Relaxed structures: I4/mmm Pt2Si(112) on Fm-3m Co2FeSi(110)

1 cell of Pt2Si(112) on 1 of Co2FeSi(110), with [11-1] along [1-10]; the film is strained by +0.3% and −3.1% in the plane and +1.7% along its normal. The learned potential PET-MAD placed the film on the substrate, for up to three pairs of terminations. DFT then relaxed up to 6 Å on each side of the interface, with the rest of the substrate held and the rest of the film rigid, and the same atoms of each slab alone.

The interface (12 Co, 6 Fe, 12 Pt and 12 Si atoms), relaxed in r2SCAN+rVV10:
42
Lattice="3.9508 0 0 0 5.5873 0 0 0 35.84" pbc="T T F"
Si 1.975 0 6.792
Co 0 1.397 6.792
Fe 1.975 2.794 6.792
Co 0 4.19 6.792
Fe 0 0 8.767
Co 1.975 1.397 8.767
Si 0 2.794 8.767
Co 1.975 4.19 8.767
Si 1.975 0 10.743
Co 0 1.397 10.743
Fe 1.975 2.794 10.743
Co 0 4.19 10.743
Fe 0.005 0 12.703
Co 1.982 1.396 12.719
Si 0.005 2.794 12.7
Co 1.981 4.191 12.719
Si 1.989 0 14.71
Co 0.015 1.403 14.67
Fe 1.99 2.794 14.71
Co 0.015 4.184 14.67
Fe 0.01 0 16.579
Si 0.014 2.794 16.649
Co 1.988 1.4 16.679
Co 1.988 4.187 16.679
Si 1.99 0 18.655
Pt 0.015 1.423 18.731
Pt 0.015 4.164 18.731
Pt 1.993 1.384 20.765
Si 0.018 2.794 20.79
Pt 1.993 4.204 20.765
Si 1.997 0 22.803
Pt 0.021 1.402 22.808
Pt 0.021 4.186 22.808
Pt 2 1.385 24.843
Pt 1.999 4.203 24.844
Si 0.022 2.794 24.857
Pt 0.046 1.403 26.866
Pt 0.046 4.187 26.863
Si 2.019 0.002 26.954
Pt 2.029 1.417 28.883
Pt 2.03 4.171 28.88
Si 0.054 2.796 28.978

The strained slab of I4/mmm Pt2Si(112) alone (12 Pt and 6 Si atoms), relaxed in r2SCAN+rVV10:
18
Lattice="3.9508 0 0 0 5.5873 0 0 0 24" pbc="T T F"
Si 2.497 5.58 6.841
Pt 0.522 1.347 6.976
Pt 0.522 4.227 6.975
Si 0.522 2.787 8.909
Pt 2.498 1.387 8.961
Pt 2.498 4.187 8.96
Pt 0.524 1.402 10.983
Pt 0.524 4.172 10.983
Si 2.499 5.58 10.965
Pt 2.502 1.378 13.014
Si 0.523 2.787 13.028
Pt 2.501 4.196 13.015
Pt 0.548 1.395 15.037
Pt 0.548 4.18 15.034
Si 2.521 5.582 15.125
Pt 2.531 1.41 17.054
Si 0.556 2.789 17.149
Pt 2.531 4.163 17.051
